Relaxed structures: amorphous Zr66Ni25Ti9

A learned potential made each cell by melting and quenching, and DFT then relaxed it at 0 K.

A cell of the glass, with its volume free (25 Ni, 9 Ti and 66 Zr atoms), relaxed in r2SCAN:
100
Lattice="12.4569 0 0 0 12.4569 0 0 0 12.4569" pbc="T T T"
Zr 5.505 1.961 0.13
Zr 8.336 9.527 0.129
Zr 8.353 5.805 0.442
Ni 11.084 7.538 0.531
Ni 6.488 7.822 0.466
Ni 7.502 0.049 0.849
Zr 1.271 6.138 0.774
Ni 6.467 3.9 1.493
Zr 2.98 10.416 1.528
Zr 2.361 1.178 1.587
Ni 10.27 3.523 1.633
Zr 3.38 4.166 1.659
Zr 11.074 9.975 1.729
Ti 0.372 3.426 1.855
Zr 10.908 0.875 1.964
Ti 3.466 7.489 2.191
Ni 0.799 11.397 2.181
Zr 5.815 9.427 2.477
Zr 11.092 6.078 2.62
Zr 6.041 6.341 2.633
Ni 4.625 2.147 2.698
Zr 5.332 12.27 2.692
Zr 8.579 7.972 2.831
Zr 7.697 1.74 2.853
Zr 8.512 11.121 2.916
Zr 0.767 8.284 3.083
Ni 1.224 5.389 3.198
Zr 8.539 4.494 3.353
Ni 0.44 1.219 3.546
Ti 5.576 3.886 4.018
Zr 2.425 2.992 4.327
Zr 11.207 3.206 4.262
Zr 2.82 12.336 4.316
Zr 12.431 11.196 4.492
Ni 5.383 8.046 4.586
Zr 3.147 9.139 4.553
Zr 3.343 6.038 4.651
Zr 10.416 9.263 4.782
Ni 7.229 12.287 4.898
Zr 9.802 0.565 5.036
Ti 5.334 1.376 5.142
Zr 9.611 6.545 5.349
Zr 0.172 5.472 5.549
Zr 7.505 9.16 5.604
Zr 6.586 5.976 5.748
Zr 5.029 11.021 5.8
Zr 7.508 2.971 6.017
Zr 0.311 1.549 6.244
Zr 0.465 8.486 6.255
Ni 9.079 11.071 6.522
Ni 1.789 3.807 6.633
Zr 4.577 3.937 6.74
Zr 9.738 4.232 7
Zr 3.178 0.977 7.109
Zr 2.238 10.519 7.247
Zr 4.801 8.243 7.276
Zr 11.612 11.209 7.336
Ni 9.983 8.885 7.422
Zr 7.219 0.172 7.516
Zr 2.232 6.346 7.587
Zr 10.311 1.313 7.995
Zr 11.131 6.709 8.031
Ni 6.805 10.069 8.004
Zr 8.062 7.165 8.191
Ni 7.079 4.639 8.351
Zr 12.137 3.781 8.64
Zr 2.624 3.562 8.972
Zr 4.629 11.157 9.026
Zr 0.782 0.914 9.179
Zr 5.243 2.087 9.164
Ti 8.002 2.588 9.211
Zr 4.91 5.746 9.238
Zr 12.249 9.238 9.339
Zr 9.077 10.464 9.29
Zr 2.836 8.332 9.643
Ni 1.606 11.022 9.733
Zr 9.451 4.749 10.049
Ni 11.312 11.812 10.015
Ni 9.214 0.692 10.135
Zr 6.256 8.712 10.246
Zr 0.454 6.186 10.345
Ti 7.025 0.042 10.463
Ni 7.222 6.272 10.593
Zr 9.905 7.591 10.743
Ni 6.723 3.796 10.938
Zr 3.191 0.597 11.09
Ni 2.91 5.942 11.081
Ni 3.989 3.558 11.196
Zr 11.268 2.032 11.34
Ni 3.221 10.302 11.329
Ni 10.886 9.875 11.555
Zr 1.518 3.284 11.674
Zr 0.43 11.89 12.093
Zr 5.233 5.531 12.218
Zr 0.889 8.814 12.157
Ti 9.743 12.009 12.177
Ti 11.103 4.89 12.347
Ti 4.08 8.271 12.258
Zr 5.545 11.109 12.299
Zr 8.566 2.535 12.393

A cell of the glass, with its volume free (25 Ni, 9 Ti and 66 Zr atoms), relaxed in r2SCAN:
100
Lattice="12.4675 0 0 0 12.4675 0 0 0 12.4675" pbc="T T T"
Zr 0.228 10.009 0.023
Zr 0.661 2.622 0.13
Ni 6.871 8.479 0.124
Zr 10.364 12.018 0.106
Ni 3.343 2.456 0.234
Ni 2.824 9.599 0.3
Zr 2.669 12.246 0.483
Zr 9.46 8.994 0.625
Zr 6.676 5.949 0.826
Ti 9.479 5.901 0.89
Zr 9.812 2.625 1.128
Ni 1.31 7.357 1.189
Ni 7.28 3.151 1.277
Zr 2.42 5.051 1.331
Ti 11.894 5.055 1.45
Zr 4.149 7.827 1.427
Zr 5.338 0.886 1.786
Zr 7.833 11.437 1.757
Ni 11.475 7.908 1.876
Zr 0.18 0.25 2.195
Ni 4.545 10.464 2.239
Ni 10.942 10.329 2.432
Ti 2.543 2.163 2.541
Zr 4.999 3.877 2.51
Zr 6.716 8.732 2.679
Ni 9.922 0.156 2.798
Zr 1.263 9.4 2.759
Ni 0.527 3.505 3.033
Zr 8.027 4.63 3.399
Ni 2.752 6.831 3.381
Zr 9.355 7.419 3.466
Ni 10.655 4.807 3.588
Zr 2.882 11.897 3.553
Zr 7.781 1.566 3.666
Zr 0.21 6.449 3.716
Zr 10.936 2.294 3.989
Zr 5.293 6.248 4.149
Zr 6.09 11.445 4.312
Zr 4.044 8.949 4.509
Ti 11.615 11.791 4.466
Zr 2.733 4.384 4.578
Zr 8.881 10.519 4.579
Ti 1.197 1.469 4.872
Zr 4.258 1.79 4.905
Zr 11.314 8.885 4.984
Ni 9.346 0.414 5.569
Zr 1.489 10.245 5.649
Ni 7.622 5.75 5.683
Zr 6.908 8.173 5.725
Zr 0.064 4.049 6.026
Zr 10.314 6.075 6.018
Zr 5.883 3.858 6.06
Zr 1.963 7.115 6.057
Zr 9.016 3.323 6.155
Zr 4.282 11.82 6.639
Zr 7.036 0.958 6.717
Zr 11.257 1.424 7.14
Zr 11.06 10.916 7.082
Zr 7.115 10.517 7.335
Zr 1.679 0.336 7.425
Zr 2.734 3.38 7.543
Ni 4.474 1.555 7.642
Zr 4.066 9.189 7.607
Zr 4.58 6.235 7.678
Zr 9.16 8.459 7.71
Zr 12.083 8.027 7.856
Ni 1.436 10.048 8.089
Zr 7.793 5.517 8.181
Zr 10.643 4.185 8.543
Ni 6.63 7.905 8.53
Ni 8.457 2.55 8.587
Ni 2.403 7.806 8.742
Zr 8.986 0.033 8.904
Zr 0.893 5.666 8.889
Zr 5.949 2.789 9.235
Ni 10.366 6.61 9.165
Ti 0.603 2.829 9.525
Zr 5.651 11.821 9.457
Zr 12.438 11.98 9.556
Zr 2.921 1.225 9.989
Ni 0.568 8.993 10.058
Zr 10.552 9.786 10.184
Zr 2.769 10.592 10.206
Ti 5.853 5.52 10.315
Zr 3.085 4.231 10.55
Zr 5.183 8.376 10.456
Zr 7.814 10.197 10.584
Zr 10.604 1.809 10.662
Zr 8.445 7.14 10.804
Zr 8.197 3.996 11.089
Zr 2.306 7.446 11.284
Ti 11.052 4.396 11.41
Ni 4.811 0.749 11.552
Ni 0.921 5.202 11.648
Zr 11.59 7.182 11.613
Zr 7.504 0.89 11.736
Ni 0.42 0.27 11.806
Ti 5.488 3.154 12.071
Ni 4.373 5.712 12.271
Zr 5.409 10.68 12.413

A cell of the glass, with its volume free (25 Ni, 9 Ti and 66 Zr atoms), relaxed in r2SCAN:
100
Lattice="12.4579 0 0 0 12.4579 0 0 0 12.4579" pbc="T T T"
Ti 8.396 11.179 0.015
Zr 11.005 0.455 0.256
Zr 2.088 7.039 0.596
Zr 7.887 1.374 0.924
Zr 10.146 3.494 0.866
Ni 4.043 11.263 1.013
Ti 2.445 0.558 1.062
Zr 6.85 4.654 1.076
Ni 8.259 9.136 1.107
Zr 10.802 9.989 1.255
Zr 2.866 4.035 1.546
Zr 9.364 6.744 1.511
Zr 12.336 5.353 1.635
Zr 5.05 1.742 1.764
Ti 4.039 9.042 1.924
Zr 1.474 10.156 1.9
Ni 0.417 2.678 2.097
Ni 11.942 7.958 2.108
Zr 6.34 7.706 2.231
Zr 6.501 11.003 2.174
Ni 4.18 6.18 2.293
Zr 0.043 0.122 2.747
Ni 10.349 1.739 2.787
Ni 9.612 4.782 3.097
Zr 9.309 11.994 3.191
Zr 7.86 2.931 3.395
Ti 1.548 7.711 3.357
Ni 6.648 0.703 3.64
Zr 4.073 11.914 3.685
Zr 8.854 8.939 3.777
Zr 4.879 4.063 3.862
Zr 2.243 2.012 3.963
Zr 7.356 5.946 4.086
Ni 5.472 9.421 4.109
Zr 11.164 6.565 4.207
Ni 2.928 9.435 4.218
Zr 11.566 3.405 4.259
Zr 11.787 9.861 4.338
Zr 1.799 5.047 4.354
Zr 4.151 7.108 4.73
Zr 1.8 11.351 5.334
Zr 7.11 11.278 5.43
Zr 11.927 0.486 5.581
Zr 8.985 1.607 5.562
Ni 9.708 10.84 5.7
Ni 6.823 3.619 5.819
Zr 5.539 1.483 5.876
Zr 9.229 4.634 5.929
Zr 6.859 8.226 6.049
Ni 3.699 3.465 6.054
Ni 1.087 3.275 6.201
Ti 10.57 8.091 6.338
Ti 4.365 9.843 6.274
Zr 1.331 8.14 6.433
Zr 5.689 5.518 6.996
Zr 2.419 1.292 7.083
Zr 12.042 5.469 7.085
Zr 11.156 2.55 7.353
Ni 3.904 7.671 7.404
Ni 4.418 12.135 7.395
Zr 2.603 5.261 7.506
Zr 12.023 10.44 7.491
Ni 6.305 10.508 7.719
Zr 9.452 12.421 7.836
Zr 8.794 9.652 7.987
Zr 8.598 6.582 8.075
Zr 7.999 3.042 8.364
Zr 2.682 10.434 8.473
Ti 6.372 0.385 8.639
Zr 4.742 2.929 8.557
Ni 10.358 4.752 8.806
Zr 11.373 7.711 8.993
Zr 1.283 3.076 9.18
Zr 5.628 8.434 9.155
Zr 0.11 0.328 9.304
Ni 4.45 6.009 9.252
Zr 2.122 7.458 9.68
Ni 0.673 9.676 9.735
Ni 4.919 10.946 9.677
Ni 7.482 10.791 9.996
Zr 3.086 0.602 10.134
Zr 6.772 5.476 10.234
Zr 10.802 2.691 10.347
Zr 8.546 0.682 10.516
Zr 10.649 10.732 10.478
Zr 0.16 5.306 10.837
Zr 8.742 8.453 10.817
Zr 3.268 4.564 10.937
Zr 6.055 2.738 11.206
Ni 8.473 3.334 11.237
Zr 9.652 5.671 11.169
Zr 3.241 9.71 11.541
Ti 0.79 11.168 11.695
Zr 5.598 12.291 11.712
Zr 12.103 8.147 11.822
Ni 3.591 2.225 11.981
Zr 0.833 2.476 12.048
Ti 6.1 9.462 12.032
Zr 4.73 6.912 12.098
Ni 7.283 7.137 12.242

A cell of the glass, with its volume free (25 Ni, 9 Ti and 66 Zr atoms), relaxed in r2SCAN:
100
Lattice="12.4576 0 0 0 12.4576 0 0 0 12.4576" pbc="T T T"
Zr 8.981 9.594 0.105
Zr 4.351 9.699 0.178
Zr 9.431 0.942 0.424
Ti 0.881 6.562 0.405
Zr 3.555 0.46 0.597
Zr 0.187 1.266 0.596
Ni 12.115 4.411 0.6
Zr 6.864 11.446 0.905
Zr 3.833 6.483 1.014
Zr 9.595 6.67 1.34
Zr 6.997 4.74 1.377
Zr 6.753 8.052 1.352
Zr 4.225 3.239 1.738
Zr 11.192 11.12 1.766
Ni 7.651 2.255 1.878
Zr 10.038 3.439 1.936
Ti 1.839 9.221 1.865
Ni 1.817 5.093 2.148
Ni 11.925 7.993 2.349
Ni 3.789 11.05 2.283
Ni 4.094 8.585 2.66
Zr 5.7 0.761 2.915
Ti 11.92 5.627 2.896
Zr 1.538 12.2 2.948
Zr 1.116 2.926 3.087
Zr 9.185 9.042 3.321
Zr 8.561 12.349 3.423
Zr 5.717 6.523 3.503
Zr 11.377 0.799 3.718
Zr 5.901 10.189 3.715
Zr 2.009 7.216 3.837
Zr 8.654 5.715 4.07
Ni 8.714 2.323 4.244
Zr 0.127 9.724 4.187
Zr 6.475 3.434 4.272
Zr 3.512 4.674 4.277
Zr 3.506 1.302 4.725
Ni 7.152 8.225 4.762
Zr 3.073 10.151 4.822
Zr 10.746 3.63 4.952
Ni 4.357 7.861 5.08
Zr 11.247 7.316 5.167
Ni 7.811 10.681 5.459
Ti 10.254 10.765 5.465
Zr 0.756 5.143 5.801
Zr 6.643 0.814 5.996
Ni 4.888 11.526 6.036
Ni 2.67 3.265 6.123
Zr 0.523 1.94 6.155
Zr 9.865 0.919 6.33
Zr 6.563 6.075 6.31
Ni 9.85 5.579 6.467
Zr 8.931 8.341 6.679
Zr 0.949 11.55 6.652
Ti 8.112 3.427 6.768
Zr 1.402 8.472 6.787
Zr 5.633 9.142 6.897
Zr 3.502 6.259 6.964
Zr 5.095 3.49 7.079
Ni 11.46 9.36 7.182
Zr 3.54 0.835 7.612
Ni 3.096 10.585 7.72
Zr 8.069 11.167 7.992
Zr 11.025 3.792 8.135
Zr 11.926 6.696 8.296
Ti 10.934 11.505 8.272
Ni 11.726 1.377 8.481
Ni 5.44 11.301 8.478
Zr 1.636 3.618 8.609
Ni 7.365 8.037 8.597
Zr 8.761 5.754 8.731
Ti 5.616 6.303 8.993
Zr 6.246 1.371 9.084
Zr 9.153 1.602 9.111
Ni 6.838 4.078 9.133
Ni 4.059 4.148 9.244
Zr 3.8 8.677 9.398
Zr 0.727 9.858 9.496
Zr 9.901 8.891 9.683
Zr 1.196 0.555 9.785
Ti 3.599 11.41 10.06
Zr 2.67 6.203 10.184
Zr 3.722 1.904 10.457
Ni 0.416 4.944 10.501
Ni 0.326 7.485 10.506
Zr 6.599 9.655 10.464
Ti 8.213 11.94 10.751
Zr 11.464 2.744 10.995
Zr 11.13 11.775 11.032
Zr 10.709 5.929 11.14
Ni 5.572 12.076 11.093
Zr 8.471 3.757 11.28
Zr 7.646 6.781 11.299
Ni 5.039 7.325 11.343
Zr 5.287 4.541 11.407
Ni 2.282 8.498 11.741
Zr 2.024 3.798 12.123
Zr 1.519 11.062 12.162
Zr 6.343 1.799 12.296
Zr 11.813 8.862 12.358

A cell of the glass, with its volume free (25 Ni, 9 Ti and 66 Zr atoms), relaxed in r2SCAN:
100
Lattice="12.4525 0 0 0 12.4525 0 0 0 12.4525" pbc="T T T"
Ti 1.968 5.809 0.064
Zr 8.793 5.963 0.093
Zr 11.707 1.505 0.363
Zr 8.77 2.718 0.422
Ni 6.336 3.847 0.372
Ni 11.155 6.731 0.45
Zr 1.144 9.052 0.628
Zr 7.689 8.775 0.736
Zr 9.134 11.819 0.652
Zr 4.954 1.257 0.754
Zr 4.065 8.091 1.035
Ti 10.685 9.049 1.106
Zr 3.345 11.065 1.276
Ni 1.036 3.742 1.389
Zr 3.982 4.335 1.554
Zr 2.228 1.484 1.949
Ni 7.175 0.504 2.034
Ti 6.126 10.704 2.025
Zr 12.164 11.506 1.997
Ni 8.243 4.452 2.282
Zr 10.829 4.362 2.434
Zr 0.461 6.73 2.415
Zr 6.465 6.357 2.558
Ti 6.641 2.7 2.72
Ni 3.03 6.64 2.804
Zr 9.539 1.444 2.924
Ni 9.579 10.168 2.87
Ni 2.097 9.072 2.992
Zr 9.354 7.294 3.112
Ni 4.317 2.764 3.469
Zr 12.307 1.661 3.594
Ni 7.337 9.049 3.64
Zr 4.635 0.112 3.739
Zr 1.598 4.191 3.795
Zr 4.631 8.891 3.824
Zr 11.954 9.173 3.983
Zr 7.992 11.522 4.234
Zr 1.739 11.446 4.251
Ni 6.184 4.236 4.498
Ni 2.419 1.502 4.577
Zr 4.24 5.671 4.69
Ni 11.515 3.71 4.936
Zr 8.64 4.554 4.873
Zr 11.495 6.333 4.999
Zr 11.037 11.805 5.205
Zr 1.94 7.583 5.372
Zr 6.73 1.601 5.624
Zr 6.821 7.315 5.65
Zr 9.416 9.206 5.746
Ni 3.324 10.062 5.663
Zr 9.947 1.865 5.846
Zr 3.81 2.954 6.001
Ni 9.321 6.746 6.235
Zr 5.858 10.627 6.23
Ni 4.389 7.843 6.406
Zr 0.636 1.621 6.535
Ti 1.093 4.818 6.609
Zr 0.647 10.14 6.759
Zr 3.332 12.423 6.914
Zr 6.151 4.408 7.235
Zr 10.794 4.469 7.357
Zr 8.275 12.098 7.525
Ti 3.422 5.611 7.565
Ni 10.999 0.644 7.899
Zr 11.583 7.494 7.879
Ni 1.817 7.556 8.109
Zr 8.538 2.656 8.231
Zr 7.708 9.087 8.193
Zr 3.633 9.628 8.251
Zr 5.624 1.489 8.413
Zr 10.733 10.626 8.448
Zr 8.476 6.207 8.516
Zr 2.63 2.534 8.607
Zr 5.524 7.07 8.817
Ni 5.823 11.198 8.808
Zr 1.048 12.397 9.216
Ti 0.876 9.497 9.426
Zr 12.028 2.607 9.468
Zr 1.14 5.283 9.533
Ti 10.697 5.564 10.03
Zr 9.893 0.741 10.324
Zr 7.085 4.167 10.352
Zr 4.046 4.686 10.444
Zr 8.167 10.741 10.401
Zr 3.917 12.253 10.48
Ni 9.594 3.44 10.614
Zr 3.022 7.617 10.569
Ni 7.581 7.642 10.606
Zr 10.017 8.476 10.676
Ni 4.859 2.369 10.86
Zr 7.063 1 11.002
Ti 0.082 7.406 11.029
Zr 5.37 9.482 10.976
Ni 2.532 10.18 11.101
Zr 11.883 11.06 11.52
Zr 2.122 2.46 11.57
Zr 5.767 6.386 12.037
Zr 11.853 4.375 12.052
Ni 1.663 12.338 12.206
Ni 6.195 11.43 12.311

A cell of the glass, with its volume free (25 Ni, 9 Ti and 66 Zr atoms), relaxed in r2SCAN:
100
Lattice="12.458 0 0 0 12.458 0 0 0 12.458" pbc="T T T"
Zr 2.403 11.395 0.079
Zr 6.886 1.969 0.175
Zr 8.792 4.735 0.176
Ni 6.082 6.257 0.195
Zr 9.869 1.683 0.377
Ti 0.497 5.444 0.519
Zr 11.498 11.839 0.612
Zr 0.81 2.272 0.735
Ni 11.095 3.978 1.037
Zr 3.831 1.961 1.129
Ni 2.708 7.581 1.337
Ti 10.621 6.931 1.406
Zr 5.37 11.686 1.514
Zr 0.322 9.539 1.758
Zr 5.985 4.366 2.013
Zr 3.037 5.06 1.999
Ni 6.782 9.594 2.021
Zr 5.33 7.469 2.318
Zr 9.325 9.465 2.326
Ni 5.946 1.649 2.628
Ti 8.179 6.451 2.566
Ni 0.431 4.296 2.75
Zr 3.417 9.746 2.71
Zr 8.16 0.178 2.776
Zr 8.619 3.216 2.821
Zr 11.447 1.977 3.009
Ni 10.464 5.116 2.99
Zr 1.338 12.19 2.992
Ni 10.639 11.813 3.132
Zr 0.655 6.915 3.205
Ti 2.023 2.526 3.495
Ni 4.264 3.225 3.742
Ni 3.103 7.05 3.904
Ni 11.486 9.652 3.878
Zr 4.163 0.314 4.164
Ti 6.158 10.541 4.251
Zr 10.365 7.345 4.484
Ni 4.792 8.422 4.827
Zr 6.528 2.345 4.948
Zr 7.34 7.89 4.913
Zr 1.497 9.353 4.878
Zr 2.04 4.891 5.102
Zr 5.262 5.416 5.153
Zr 9.494 1.528 5.275
Zr 11.435 4.285 5.252
Zr 8.464 4.994 5.271
Zr 9.143 10.482 5.333
Zr 11.811 11.878 5.35
Ni 7.24 12.312 5.503
Zr 0.81 2.138 6.12
Ni 11.567 9.076 6.217
Zr 2.157 12.193 6.273
Zr 3.736 2.709 6.525
Ti 0.095 6.826 6.472
Zr 4.083 10.031 6.622
Zr 3.066 7.182 6.711
Ni 5.63 7.38 7.032
Ni 8.996 3.204 7.069
Zr 5.226 0.204 7.233
Zr 6.925 9.785 7.218
Zr 9.357 7.766 7.329
Zr 6.627 2.992 7.808
Ti 7.308 5.716 7.76
Zr 1.271 9.563 7.764
Zr 8.253 0.159 7.933
Zr 11.011 1.87 8.037
Zr 1.083 4.535 8.034
Zr 10.477 5.081 8.118
Zr 10.867 10.734 8.067
Ni 0.408 12.358 8.191
Zr 4.317 5.061 8.541
Ni 2.394 1.959 8.656
Ni 2.105 6.738 9.104
Zr 11.863 7.664 9.237
Zr 2.943 11.831 9.398
Zr 3.483 8.829 9.522
Zr 6.21 7.675 9.656
Zr 8.606 9.685 9.802
Zr 5.915 10.956 9.781
Zr 8.722 2.915 9.95
Zr 4.961 1.916 9.956
Ti 8.981 6.573 10.023
Zr 10.089 0.037 10.378
Ti 0.267 10.566 10.36
Ni 7.359 0.537 10.506
Zr 0.516 1.023 10.476
Ni 0.55 5.744 10.543
Zr 6.506 4.744 10.554
Zr 2.223 3.706 10.832
Zr 11.439 3.746 10.878
Ni 2.885 1.259 11.272
Zr 3.712 6.374 11.492
Ni 10.906 6.401 11.542
Ni 4.973 12.385 11.645
Zr 1.295 8.207 11.709
Zr 10.676 9.131 11.813
Ni 4.584 3.94 12.047
Zr 4.812 9.23 12.197
Zr 7.967 7.872 12.418
Zr 7.933 11.246 12.366
